Relaxed structures from a DFT study of B on C's site at the Si core of the basal 90° Shockley partial in SiC (P63mc)

They can include metastable forms and reference structures, such as a clean host or a free molecule. Learned potentials proposed many of the starting structures, and made any amorphous part.

The defect in the dipole's cell (BC447Si448, net moment 1 μB), relaxed in r2SCAN:
896
Lattice="19.5527 -20.1928 -1.5565 17.7566 20.1928 1.5522 0 0 12.3107" pbc="T T T"
C 8.888 -5.502 -0.064
C 17.579 -17.963 -0.016
Si 19.37 -17.342 -0.011
C 19.455 -15.449 -0.012
Si 15.943 -14.787 -0.013
Si 21.243 -14.825 -0.013
C 15.972 -12.898 -0.013
C 21.283 -12.923 -0.015
Si 14.208 -12.268 -0.013
Si 19.512 -12.288 -0.013
Si 24.852 -12.313 -0.021
C 14.205 -10.396 -0.014
C 19.519 -10.396 -0.013
C 24.863 -10.403 -0.016
Si 12.429 -9.785 -0.016
Si 17.741 -9.764 -0.012
Si 23.08 -9.761 -0.013
Si 28.431 -9.765 -0.017
C 12.41 -7.912 -0.02
C 17.718 -7.872 -0.011
C 23.07 -7.853 -0.01
C 28.439 -7.837 -0.011
Si 8.881 -7.351 -0.037
Si 14.17 -7.28 -0.013
Si 19.487 -7.242 -0.01
Si 24.851 -7.211 -0.009
Si 30.23 -7.207 -0.019
C 14.128 -5.403 -0.01
C 19.433 -5.352 -0.008
C 24.817 -5.305 -0.005
C 30.254 -5.29 -0.023
Si 10.642 -4.885 -0.02
Si 5.406 -4.812 -0.022
Si 15.873 -4.747 -0.007
Si 21.198 -4.71 -0.009
Si 32.073 -4.685 -0.013
Si 26.605 -4.645 0.018
C 10.651 -3.054 -0.01
C 5.488 -2.926 -0.02
C 15.773 -2.856 0.001
C 21.084 -2.814 -0.01
C 32.151 -2.778 -0.018
Si 13.988 -2.253 0.003
Si 3.788 -2.238 0.009
Si 19.266 -2.2 -0.004
Si 24.648 -2.141 0.01
Si 30.357 -2.097 -0.022
C 13.785 -0.365 0.027
C 19.06 -0.314 0
C 36.008 -0.302 -0.007
C 26.536 -2.732 0.061
C 4.053 -0.346 0.07
Si 5.931 0.243 0.121
Si 11.991 0.229 0.07
Si 27.252 0.574 0.215
Si 9.405 0.205 1.201
C 8.07 -3.027 1.361
Si 25.121 0.522 1.435
C 8.968 2.095 1.412
C 20.231 -17.98 1.531
C 22.119 -15.467 1.528
C 16.807 -15.429 1.525
Si 23.92 -14.853 1.52
Si 18.585 -14.807 1.525
C 13.328 -12.874 1.526
C 18.623 -12.911 1.525
C 23.953 -12.942 1.52
Si 16.858 -12.278 1.525
Si 22.177 -12.298 1.524
C 11.549 -10.405 1.525
C 16.859 -10.395 1.525
C 22.188 -10.399 1.526
C 27.538 -10.413 1.521
Si 9.772 -9.804 1.522
Si 15.084 -9.772 1.526
Si 20.406 -9.764 1.527
Si 25.758 -9.761 1.524
C 9.763 -7.94 1.509
C 15.061 -7.89 1.524
C 20.387 -7.864 1.529
C 25.757 -7.841 1.528
Si 11.528 -7.322 1.524
Si 16.822 -7.255 1.528
Si 22.163 -7.232 1.529
Si 27.544 -7.195 1.533
C 6.254 -5.455 1.514
C 11.507 -5.461 1.528
C 16.77 -5.37 1.531
C 22.113 -5.337 1.531
C 27.546 -5.278 1.544
Si 8.027 -4.876 1.456
Si 13.24 -4.785 1.528
Si 18.525 -4.727 1.532
Si 23.887 -4.689 1.534
Si 29.375 -4.659 1.531
C 2.886 -2.871 1.54
C 13.166 -2.894 1.541
C 18.411 -2.833 1.535
C 23.773 -2.792 1.536
C 29.435 -2.763 1.529
Si 6.371 -2.358 1.525
Si 11.395 -2.309 1.525
Si 16.61 -2.216 1.541
Si 21.94 -2.183 1.534
Si 33.107 -2.169 1.526
C 1.343 -0.317 1.549
C 21.705 -0.297 1.533
C 33.355 -0.276 1.5
Si 19.901 0.326 1.541
Si 35.158 0.338 1.523
Si 29.904 0.457 1.513
C 3.353 2.193 1.549
C 14.384 2.178 1.549
C 19.733 2.219 1.542
Si 5.182 2.796 1.543
Si 10.753 2.757 1.514
Si 16.156 2.822 1.545
Si 21.477 2.863 1.541
Si 31.864 2.912 1.539
C 5.249 4.696 1.534
C 10.689 4.659 1.53
C 16.069 4.712 1.542
C 21.401 4.748 1.544
C 31.926 4.794 1.54
Si 7.056 5.306 1.507
Si 12.47 5.316 1.538
Si 17.839 5.355 1.542
Si 23.151 5.401 1.55
Si 28.431 5.467 1.546
C 7.077 7.227 1.525
C 12.444 7.226 1.539
C 17.798 7.251 1.542
C 23.12 7.281 1.545
C 28.427 7.33 1.54
Si 10.654 7.853 1.536
Si 16.013 7.87 1.542
Si 21.343 7.887 1.543
Si 26.652 7.92 1.546
C 10.657 9.771 1.54
C 16.006 9.765 1.543
C 21.328 9.765 1.541
C 26.643 9.78 1.536
Si 14.228 10.403 1.543
Si 19.557 10.396 1.542
Si 24.866 10.385 1.538
C 14.249 12.31 1.546
C 19.57 12.287 1.543
C 24.864 12.252 1.533
Si 16.037 12.931 1.545
Si 21.345 12.899 1.541
C 16.092 14.825 1.548
C 21.387 14.781 1.542
Si 17.888 15.451 1.548
Si 27.585 -2.158 1.592
C 11.155 -0.42 1.591
C 16.394 -0.331 1.558
Si 3.151 0.302 1.566
Si 14.571 0.285 1.583
C 30.088 2.332 1.55
C 24.945 2.364 1.553
Si 26.69 2.988 1.602
C 26.673 4.845 1.569
C 18.001 17.347 1.554
Si 16.251 17.996 1.551
C 6.744 -0.523 1.757
B 28.011 -0.261 1.753
C 8.276 -0.526 2.47
Si 8.806 -2.357 2.904
Si 8.881 -7.338 3.044
C 8.876 -5.478 3.018
Si 10.616 -4.829 3.048
C 24.429 -0.249 3.008
C 30.793 -0.23 3.006
Si 32.55 0.369 3.045
Si 7.942 2.719 2.97
C 7.955 4.641 3.025
C 17.574 -17.962 3.063
Si 19.366 -17.341 3.067
C 19.453 -15.448 3.065
Si 15.952 -14.777 3.065
Si 21.241 -14.824 3.065
C 15.978 -12.893 3.065
C 21.281 -12.922 3.063
Si 14.21 -12.272 3.067
Si 19.511 -12.288 3.065
Si 24.854 -12.315 3.057
C 14.206 -10.399 3.065
C 19.518 -10.396 3.066
C 24.864 -10.404 3.063
Si 12.432 -9.79 3.063
Si 17.741 -9.765 3.066
Si 23.081 -9.762 3.065
Si 28.431 -9.764 3.063
C 12.417 -7.923 3.058
C 17.717 -7.873 3.067
C 23.07 -7.854 3.067
C 28.439 -7.836 3.072
Si 14.172 -7.281 3.062
Si 19.486 -7.243 3.068
Si 24.851 -7.212 3.068
Si 30.23 -7.207 3.074
C 14.131 -5.404 3.063
C 19.431 -5.353 3.071
C 24.819 -5.309 3.07
C 30.255 -5.291 3.083
Si 5.407 -4.817 3.063
Si 15.872 -4.745 3.07
Si 21.196 -4.712 3.07
Si 32.078 -4.691 3.072
Si 26.606 -4.647 3.084
C 5.494 -2.94 3.071
C 10.573 -2.935 3.055
C 15.769 -2.852 3.078
C 21.079 -2.819 3.071
C 32.166 -2.793 3.075
C 26.54 -2.739 3.095
Si 3.783 -2.248 3.079
Si 13.979 -2.246 3.085
Si 19.263 -2.201 3.074
Si 24.68 -2.142 3.052
Si 30.386 -2.1 3.059
C 13.7 -0.365 3.139
C 3.971 -0.35 3.108
C 19.051 -0.316 3.072
C 35.999 -0.301 3.073
Si 5.765 0.24 3.145
Si 0.502 0.321 3.091
Si 17.25 0.311 3.085
Si 22.563 0.356 3.051
C 6.068 2.13 3.066
C 11.664 2.12 3.085
C 17.074 2.204 3.081
C 22.367 2.243 3.08
C 32.709 2.263 3.072
Si 2.487 2.83 3.091
Si 13.454 2.783 3.089
Si 18.829 2.843 3.078
Si 24.086 2.922 3.103
Si 34.485 2.874 3.073
Si 29.285 3.016 3.099
C 13.378 4.681 3.08
C 18.743 4.73 3.08
C 24.038 4.795 3.096
C 29.304 4.866 3.083
Si 9.759 5.278 3.064
Si 15.158 5.335 3.081
Si 20.503 5.373 3.081
Si 25.788 5.446 3.104
Si 31.075 5.447 3.08
C 9.758 7.207 3.074
C 15.122 7.239 3.081
C 20.464 7.262 3.081
C 25.771 7.312 3.087
Si 7.977 7.86 3.068
Si 13.333 7.861 3.08
Si 18.683 7.878 3.08
Si 23.995 7.904 3.083
Si 29.311 7.925 3.081
C 13.331 9.767 3.082
C 18.671 9.765 3.081
C 23.983 9.771 3.078
Si 11.551 10.419 3.08
Si 16.897 10.4 3.081
Si 22.21 10.391 3.079
C 11.565 12.343 3.083
C 16.917 12.298 3.083
C 22.215 12.271 3.079
Si 18.697 12.919 3.083
Si 23.988 12.87 3.072
Si 13.362 12.954 3.083
C 18.751 14.808 3.085
C 13.405 14.855 3.084
Si 20.536 15.428 3.083
Si 15.216 15.47 3.086
C 15.321 17.369 3.087
Si 18.908 17.98 3.093
Si 11.821 0.221 3.186
C 27.541 2.4 3.167
Si 27.869 0.582 3.523
Si 8.339 0.214 4.292
C 8.056 -3.006 4.495
Si 29.973 0.549 4.49
C 8.796 2.081 4.501
C 20.23 -17.978 4.605
Si 22.037 -17.36 4.609
C 22.119 -15.465 4.602
C 16.806 -15.432 4.604
Si 23.919 -14.851 4.595
Si 18.585 -14.809 4.605
C 13.323 -12.884 4.605
C 18.623 -12.912 4.604
C 23.952 -12.941 4.596
Si 16.857 -12.278 4.605
Si 22.177 -12.298 4.601
C 11.549 -10.405 4.601
C 16.859 -10.395 4.605
C 22.188 -10.398 4.604
C 27.537 -10.414 4.598
Si 9.772 -9.804 4.596
Si 15.084 -9.771 4.604
Si 20.407 -9.762 4.605
Si 25.758 -9.759 4.602
C 9.764 -7.942 4.582
C 15.061 -7.888 4.603
C 20.389 -7.862 4.606
C 25.757 -7.837 4.607
Si 11.527 -7.319 4.588
Si 16.822 -7.254 4.606
Si 22.166 -7.227 4.607
Si 27.542 -7.187 4.613
C 6.255 -5.461 4.596
C 11.506 -5.455 4.581
C 16.769 -5.369 4.609
C 22.12 -5.33 4.609
C 27.531 -5.258 4.628
Si 8.019 -4.867 4.555
Si 13.246 -4.796 4.603
Si 18.524 -4.726 4.61
Si 23.897 -4.677 4.608
Si 29.332 -4.606 4.607
C 2.888 -2.865 4.62
C 13.181 -2.916 4.613
C 18.41 -2.833 4.613
C 23.801 -2.773 4.604
C 29.327 -2.628 4.603
Si 11.414 -2.363 4.625
Si 6.375 -2.299 4.607
Si 16.611 -2.216 4.617
Si 21.947 -2.177 4.605
Si 33.118 -2.171 4.604
C 1.358 -0.317 4.639
C 16.407 -0.33 4.623
C 21.698 -0.295 4.581
C 33.353 -0.278 4.6
Si 14.597 0.288 4.64
Si 19.895 0.327 4.601
Si 35.155 0.339 4.612
Si 25.122 0.383 4.616
C 3.367 2.188 4.633
C 14.4 2.181 4.622
C 19.725 2.219 4.615
C 24.963 2.284 4.637
C 30.15 2.401 4.623
Si 10.684 2.685 4.598
Si 5.202 2.781 4.626
Si 16.164 2.825 4.62
Si 21.468 2.864 4.616
Si 31.897 2.944 4.617
C 10.655 4.619 4.609
C 5.256 4.686 4.614
C 16.074 4.714 4.619
C 21.397 4.749 4.619
C 31.944 4.816 4.617
Si 7.064 5.293 4.587
Si 12.453 5.296 4.615
Si 17.842 5.356 4.619
Si 23.144 5.415 4.624
Si 28.427 5.456 4.631
C 7.08 7.219 4.603
C 12.436 7.215 4.617
C 17.8 7.251 4.619
C 23.116 7.289 4.621
C 28.426 7.323 4.622
Si 10.652 7.854 4.613
Si 16.014 7.871 4.619
Si 21.34 7.89 4.62
Si 26.651 7.918 4.624
C 10.657 9.771 4.617
C 16.006 9.766 4.62
C 21.326 9.767 4.619
C 26.642 9.778 4.614
Si 14.228 10.406 4.619
Si 19.556 10.397 4.62
Si 24.867 10.387 4.615
C 14.248 12.313 4.621
C 19.569 12.287 4.621
C 24.865 12.257 4.61
Si 16.037 12.932 4.621
Si 21.344 12.898 4.619
C 16.091 14.827 4.623
C 21.386 14.779 4.62
Si 17.888 15.452 4.624
C 17.999 17.35 4.63
Si 16.248 17.996 4.627
Si 27.369 -2.07 4.667
C 6.593 -0.403 4.687
Si 3.178 0.297 4.665
Si 26.671 2.985 4.681
C 26.662 4.844 4.651
C 11.025 -0.533 4.836
C 26.88 -0.237 4.846
C 9.482 -0.554 5.512
Si 8.973 -2.385 5.969
C 17.581 -17.964 6.139
Si 19.371 -17.342 6.145
C 19.456 -15.449 6.143
Si 15.941 -14.792 6.142
Si 21.244 -14.825 6.143
C 15.97 -12.902 6.142
C 21.283 -12.923 6.141
Si 14.206 -12.27 6.141
Si 19.512 -12.288 6.142
Si 24.852 -12.313 6.135
C 14.204 -10.397 6.141
C 19.519 -10.396 6.143
C 24.863 -10.402 6.14
Si 12.429 -9.785 6.139
Si 17.742 -9.764 6.143
Si 23.082 -9.759 6.142
Si 28.432 -9.765 6.139
C 12.41 -7.912 6.135
C 17.718 -7.871 6.144
C 23.073 -7.848 6.145
C 28.441 -7.838 6.146
Si 8.881 -7.351 6.119
Si 14.17 -7.279 6.142
Si 19.487 -7.241 6.145
Si 24.855 -7.204 6.146
Si 30.232 -7.207 6.137
C 8.888 -5.502 6.091
C 14.128 -5.403 6.146
C 19.433 -5.351 6.148
C 30.257 -5.289 6.132
Si 10.643 -4.885 6.135
Si 5.406 -4.812 6.133
Si 15.873 -4.746 6.148
Si 21.198 -4.708 6.147
Si 32.077 -4.688 6.142
C 10.651 -3.054 6.146
C 5.488 -2.925 6.135
C 21.082 -2.812 6.146
C 32.159 -2.783 6.136
Si 30.371 -2.107 6.123
C 24.23 -0.263 6.113
C 36.007 -0.302 6.146
C 30.654 -0.215 6.082
Si 22.489 0.349 6.134
Si 32.5 0.373 6.124
C 11.691 2.122 6.141
Si 7.953 2.722 6.089
C 7.958 4.644 6.124
Si 9.759 5.282 6.143
Si 7.977 7.86 6.145
C 24.825 -5.292 6.152
Si 26.615 -4.625 6.185
C 15.773 -2.855 6.156
C 26.56 -2.692 6.245
Si 13.988 -2.252 6.158
Si 3.788 -2.238 6.164
Si 19.264 -2.198 6.15
Si 24.64 -2.121 6.17
C 13.786 -0.365 6.182
C 4.053 -0.346 6.225
C 19.057 -0.312 6.152
Si 11.992 0.23 6.226
Si 0.497 0.323 6.165
Si 17.243 0.311 6.165
C 6.099 2.139 6.182
C 17.071 2.204 6.162
C 22.347 2.245 6.152
C 32.702 2.26 6.153
C 27.515 2.355 6.228
Si 13.467 2.795 6.152
Si 18.828 2.84 6.158
Si 24.066 2.936 6.155
Si 34.483 2.87 6.156
Si 29.27 2.952 6.174
C 13.383 4.688 6.155
C 18.743 4.728 6.158
C 24.028 4.805 6.158
C 29.294 4.826 6.167
Si 15.161 5.339 6.156
Si 20.502 5.372 6.159
Si 31.065 5.43 6.157
Si 25.781 5.451 6.179
C 9.759 7.209 6.151
C 15.124 7.24 6.157
C 20.464 7.261 6.159
C 25.768 7.316 6.165
Si 13.334 7.86 6.155
Si 18.683 7.878 6.159
Si 23.993 7.906 6.161
Si 29.311 7.926 6.158
C 13.333 9.765 6.157
C 18.671 9.765 6.159
C 23.982 9.772 6.155
Si 11.554 10.414 6.157
Si 16.897 10.4 6.159
Si 22.209 10.391 6.157
C 11.572 12.331 6.161
C 16.916 12.299 6.16
C 22.215 12.271 6.156
Si 18.697 12.919 6.16
Si 23.989 12.867 6.151
Si 13.365 12.95 6.161
C 18.75 14.81 6.162
C 13.412 14.851 6.164
Si 20.536 15.431 6.162
Si 15.219 15.468 6.163
C 15.328 17.367 6.166
Si 18.91 17.98 6.173
Si 5.931 0.243 6.277
Si 27.162 0.538 6.547
Si 9.406 0.205 7.356
C 8.07 -3.027 7.516
Si 8.027 -4.876 7.611
Si 25.072 0.536 7.57
C 8.969 2.095 7.567
C 20.232 -17.98 7.687
C 22.12 -15.467 7.683
C 16.808 -15.43 7.68
Si 23.92 -14.853 7.676
Si 18.585 -14.807 7.68
C 13.326 -12.877 7.681
C 18.623 -12.911 7.68
C 23.953 -12.942 7.675
Si 16.857 -12.279 7.68
Si 22.178 -12.297 7.679
C 11.549 -10.405 7.679
C 16.859 -10.395 7.68
C 22.189 -10.397 7.681
C 27.538 -10.413 7.676
Si 9.772 -9.803 7.677
Si 15.084 -9.772 7.68
Si 20.407 -9.763 7.682
Si 25.759 -9.758 7.679
C 9.763 -7.939 7.665
C 15.061 -7.89 7.679
C 20.388 -7.863 7.684
C 25.76 -7.836 7.684
Si 11.528 -7.322 7.68
Si 16.822 -7.254 7.683
Si 22.164 -7.228 7.684
Si 27.547 -7.193 7.688
C 6.254 -5.455 7.669
C 11.507 -5.461 7.683
C 16.77 -5.369 7.686
C 22.115 -5.333 7.687
C 27.554 -5.274 7.7
Si 13.24 -4.784 7.684
Si 18.524 -4.725 7.687
Si 23.888 -4.68 7.688
Si 29.381 -4.657 7.686
C 2.886 -2.871 7.695
C 13.167 -2.894 7.696
C 18.411 -2.832 7.691
C 23.771 -2.786 7.692
C 29.452 -2.76 7.686
Si 6.371 -2.358 7.68
Si 11.395 -2.309 7.681
Si 16.61 -2.216 7.697
Si 21.935 -2.177 7.689
Si 33.113 -2.172 7.68
C 11.155 -0.42 7.747
C 1.342 -0.317 7.704
C 16.395 -0.33 7.715
C 21.688 -0.294 7.688
C 33.361 -0.279 7.656
Si 3.15 0.302 7.721
Si 14.572 0.286 7.738
Si 19.893 0.328 7.697
Si 35.161 0.337 7.678
Si 29.934 0.396 7.675
C 3.353 2.193 7.705
C 14.385 2.179 7.705
C 19.726 2.22 7.697
C 30.087 2.292 7.71
C 24.909 2.39 7.707
Si 5.182 2.796 7.698
Si 10.754 2.757 7.67
Si 16.157 2.822 7.701
Si 21.469 2.865 7.695
Si 31.861 2.898 7.696
C 5.249 4.696 7.689
C 10.689 4.659 7.685
C 16.07 4.712 7.697
C 21.397 4.749 7.7
C 31.922 4.784 7.696
C 26.664 4.854 7.725
Si 7.056 5.306 7.662
Si 12.47 5.316 7.694
Si 17.84 5.355 7.697
Si 23.146 5.406 7.704
Si 28.426 5.465 7.7
C 7.077 7.227 7.681
C 12.444 7.226 7.695
C 17.799 7.25 7.697
C 23.118 7.285 7.701
C 28.425 7.329 7.695
Si 10.655 7.853 7.692
Si 16.013 7.87 7.697
Si 21.341 7.888 7.698
Si 26.65 7.922 7.7
C 10.657 9.77 7.696
C 16.006 9.765 7.698
C 21.327 9.766 7.696
C 26.643 9.782 7.691
Si 14.228 10.403 7.697
Si 19.556 10.397 7.697
Si 24.866 10.386 7.694
C 14.249 12.31 7.7
C 19.57 12.288 7.698
C 24.864 12.253 7.689
Si 16.037 12.931 7.7
Si 21.345 12.9 7.696
C 16.092 14.825 7.702
C 21.387 14.781 7.697
Si 17.888 15.451 7.703
C 18.001 17.347 7.708
Si 16.251 17.996 7.705
Si 27.658 -2.098 7.757
Si 26.661 2.998 7.751
C 6.744 -0.523 7.912
C 28.167 -0.242 7.885
C 8.276 -0.526 8.625
Si 8.806 -2.357 9.06
Si 7.942 2.719 9.126
C 17.575 -17.962 9.219
Si 19.367 -17.341 9.223
C 19.453 -15.448 9.22
Si 15.952 -14.777 9.219
Si 21.241 -14.823 9.22
C 15.978 -12.893 9.22
C 21.281 -12.922 9.218
Si 14.21 -12.271 9.22
Si 19.511 -12.288 9.22
Si 24.854 -12.315 9.212
C 14.207 -10.399 9.22
C 19.519 -10.396 9.221
C 24.865 -10.403 9.217
Si 12.432 -9.79 9.218
Si 17.741 -9.765 9.22
Si 23.083 -9.76 9.22
Si 28.432 -9.764 9.218
C 12.417 -7.922 9.213
C 17.717 -7.873 9.222
C 23.073 -7.849 9.222
C 28.44 -7.837 9.226
Si 8.881 -7.338 9.199
Si 14.172 -7.281 9.217
Si 19.486 -7.242 9.223
Si 24.856 -7.205 9.223
Si 30.232 -7.207 9.229
C 8.876 -5.478 9.174
C 14.131 -5.404 9.219
C 19.432 -5.352 9.226
C 24.827 -5.295 9.223
C 30.259 -5.29 9.238
Si 5.407 -4.817 9.219
Si 10.616 -4.829 9.203
Si 15.872 -4.745 9.225
Si 21.196 -4.71 9.226
Si 32.083 -4.696 9.228
Si 26.618 -4.628 9.226
C 5.494 -2.94 9.227
C 10.573 -2.935 9.211
C 15.769 -2.851 9.233
C 21.078 -2.816 9.228
C 32.178 -2.8 9.233
C 26.566 -2.695 9.225
Si 3.783 -2.248 9.234
Si 13.979 -2.246 9.24
Si 19.263 -2.2 9.231
Si 24.677 -2.125 9.199
Si 30.407 -2.11 9.225
C 19.052 -0.315 9.233
C 36 -0.301 9.229
C 24.392 -0.241 9.158
C 30.818 -0.245 9.171
Si 0.503 0.321 9.247
Si 17.251 0.312 9.244
Si 22.551 0.358 9.205
Si 32.564 0.363 9.207
C 6.068 2.13 9.221
C 11.664 2.121 9.241
C 17.074 2.205 9.238
C 22.355 2.246 9.237
C 32.713 2.259 9.229
Si 2.487 2.83 9.246
Si 13.455 2.783 9.244
Si 18.829 2.843 9.236
Si 34.487 2.873 9.229
Si 29.281 3.007 9.241
C 7.955 4.641 9.18
C 13.379 4.681 9.235
C 18.743 4.73 9.237
C 29.301 4.859 9.233
Si 9.759 5.278 9.219
Si 15.158 5.335 9.237
Si 20.503 5.373 9.238
Si 31.072 5.442 9.233
C 9.758 7.207 9.229
C 15.123 7.239 9.236
C 20.464 7.262 9.237
C 25.768 7.319 9.242
Si 7.977 7.86 9.223
Si 13.333 7.861 9.236
Si 18.683 7.878 9.236
Si 23.992 7.907 9.239
Si 29.311 7.926 9.234
C 13.331 9.767 9.237
C 18.671 9.765 9.236
C 23.981 9.772 9.234
Si 11.552 10.418 9.235
Si 16.897 10.4 9.237
Si 22.209 10.392 9.235
C 11.566 12.343 9.239
C 16.916 12.298 9.238
C 22.215 12.272 9.234
Si 18.697 12.919 9.238
Si 23.988 12.87 9.227
Si 13.364 12.952 9.238
C 18.75 14.809 9.24
C 13.408 14.853 9.239
Si 20.536 15.428 9.238
Si 15.218 15.468 9.241
C 15.324 17.367 9.242
Si 18.908 17.98 9.248
C 13.701 -0.364 9.295
C 3.971 -0.35 9.264
Si 5.765 0.24 9.3
Si 11.821 0.221 9.342
C 27.53 2.383 9.291
Si 24.069 2.934 9.253
C 24.031 4.804 9.254
Si 25.781 5.456 9.255
Si 27.881 0.568 9.569
Si 8.339 0.214 10.447
C 8.056 -3.006 10.65
Si 29.972 0.549 10.629
C 9.764 -7.942 10.738
Si 11.527 -7.319 10.743
C 11.505 -5.455 10.736
Si 8.019 -4.866 10.71
C 21.711 -0.294 10.747
Si 25.118 0.389 10.741
C 8.796 2.081 10.657
Si 7.063 5.293 10.742
C 20.23 -17.978 10.761
Si 22.037 -17.36 10.764
C 22.119 -15.465 10.757
C 16.806 -15.431 10.759
Si 23.919 -14.851 10.751
Si 18.585 -14.808 10.76
C 13.325 -12.879 10.759
C 18.623 -12.912 10.759
C 23.952 -12.941 10.751
Si 16.858 -12.277 10.76
Si 22.177 -12.298 10.756
C 11.549 -10.404 10.757
C 16.859 -10.394 10.76
C 22.188 -10.398 10.758
C 27.537 -10.414 10.753
Si 9.772 -9.804 10.752
Si 15.084 -9.77 10.758
Si 20.407 -9.762 10.759
Si 25.758 -9.759 10.757
C 15.06 -7.887 10.758
C 20.389 -7.862 10.761
C 25.757 -7.837 10.761
Si 16.822 -7.254 10.761
Si 22.166 -7.227 10.762
Si 27.542 -7.187 10.764
C 6.255 -5.461 10.751
C 16.769 -5.369 10.764
C 22.12 -5.329 10.763
C 27.531 -5.257 10.773
Si 13.246 -4.796 10.758
Si 18.524 -4.726 10.765
Si 23.898 -4.677 10.761
Si 29.333 -4.608 10.763
C 2.888 -2.865 10.775
C 13.181 -2.916 10.768
C 18.41 -2.834 10.769
C 23.804 -2.772 10.754
C 29.328 -2.628 10.759
Si 11.414 -2.363 10.781
Si 6.374 -2.299 10.763
Si 16.611 -2.216 10.773
Si 21.95 -2.178 10.76
Si 33.121 -2.171 10.765
Si 27.373 -2.08 10.82
C 6.593 -0.403 10.842
C 1.358 -0.317 10.795
C 16.407 -0.33 10.78
C 33.359 -0.279 10.762
Si 3.178 0.297 10.821
Si 14.597 0.288 10.796
Si 19.901 0.327 10.764
Si 35.158 0.339 10.771
C 3.367 2.188 10.788
C 14.4 2.181 10.778
C 19.727 2.219 10.775
C 24.964 2.287 10.78
C 30.146 2.402 10.769
Si 10.684 2.685 10.753
Si 5.202 2.781 10.782
Si 16.164 2.825 10.777
Si 21.469 2.863 10.775
Si 31.896 2.943 10.768
Si 26.669 2.997 10.807
C 10.655 4.619 10.764
C 5.256 4.686 10.769
C 16.074 4.714 10.775
C 21.397 4.749 10.778
C 31.943 4.816 10.771
C 26.662 4.85 10.792
Si 12.453 5.296 10.771
Si 17.842 5.356 10.775
Si 23.144 5.415 10.784
Si 28.428 5.461 10.779
C 7.08 7.219 10.758
C 12.436 7.215 10.772
C 17.8 7.251 10.775
C 23.116 7.29 10.78
C 28.426 7.326 10.774
Si 10.652 7.853 10.769
Si 16.014 7.871 10.774
Si 21.34 7.89 10.777
Si 26.651 7.92 10.779
C 10.657 9.771 10.772
C 16.006 9.766 10.775
C 21.326 9.767 10.774
C 26.642 9.779 10.769
Si 14.228 10.405 10.775
Si 19.556 10.397 10.775
Si 24.867 10.387 10.771
C 14.249 12.313 10.777
C 19.569 12.287 10.776
C 24.865 12.257 10.766
Si 16.038 12.932 10.777
Si 21.344 12.899 10.774
C 16.092 14.826 10.779
C 21.386 14.779 10.775
Si 17.888 15.452 10.78
C 18 17.35 10.786
Si 16.249 17.996 10.784
C 26.876 -0.241 10.885
C 11.025 -0.533 10.991
C 9.482 -0.554 11.667
Si 8.973 -2.385 12.124
C 30.641 -0.202 12.238
Si 7.953 2.722 12.245
C 24.286 -0.268 12.277
Si 0.497 0.323 12.321
Si 17.244 0.311 12.322
Si 22.516 0.349 12.298
Si 32.493 0.376 12.28
C 6.099 2.139 12.338
C 11.69 2.122 12.296
C 17.072 2.204 12.318
C 22.361 2.243 12.311
C 32.699 2.264 12.308
C 27.523 2.394 12.345
Si 13.467 2.795 12.308
Si 18.829 2.84 12.315
Si 24.083 2.926 12.309
Si 34.482 2.871 12.311
Si 29.28 2.978 12.316
C 7.958 4.644 12.28
C 13.383 4.688 12.31
C 18.743 4.728 12.315
C 24.036 4.796 12.316
C 29.298 4.842 12.316
Si 9.759 5.282 12.299
Si 15.161 5.339 12.311
Si 20.503 5.372 12.316
Si 25.788 5.445 12.333
Si 31.069 5.438 12.311
C 9.759 7.209 12.306
C 15.124 7.24 12.312
C 20.464 7.261 12.315
C 25.771 7.312 12.321
Si 7.977 7.86 12.3
Si 13.334 7.86 12.31
Si 18.683 7.878 12.315
Si 23.995 7.904 12.317
Si 29.311 7.927 12.312
C 13.333 9.765 12.312
C 18.671 9.765 12.314
C 23.983 9.771 12.311
Si 11.554 10.414 12.313
Si 16.897 10.4 12.315
Si 22.21 10.391 12.312
C 11.572 12.331 12.317
C 16.916 12.299 12.316
C 22.215 12.27 12.312
Si 13.366 12.95 12.318
Si 18.697 12.919 12.316
Si 23.989 12.867 12.307
C 18.75 14.81 12.318
C 13.412 14.85 12.322
Si 20.536 15.43 12.317
Si 15.22 15.468 12.32
C 15.329 17.366 12.323
Si 18.91 17.98 12.329
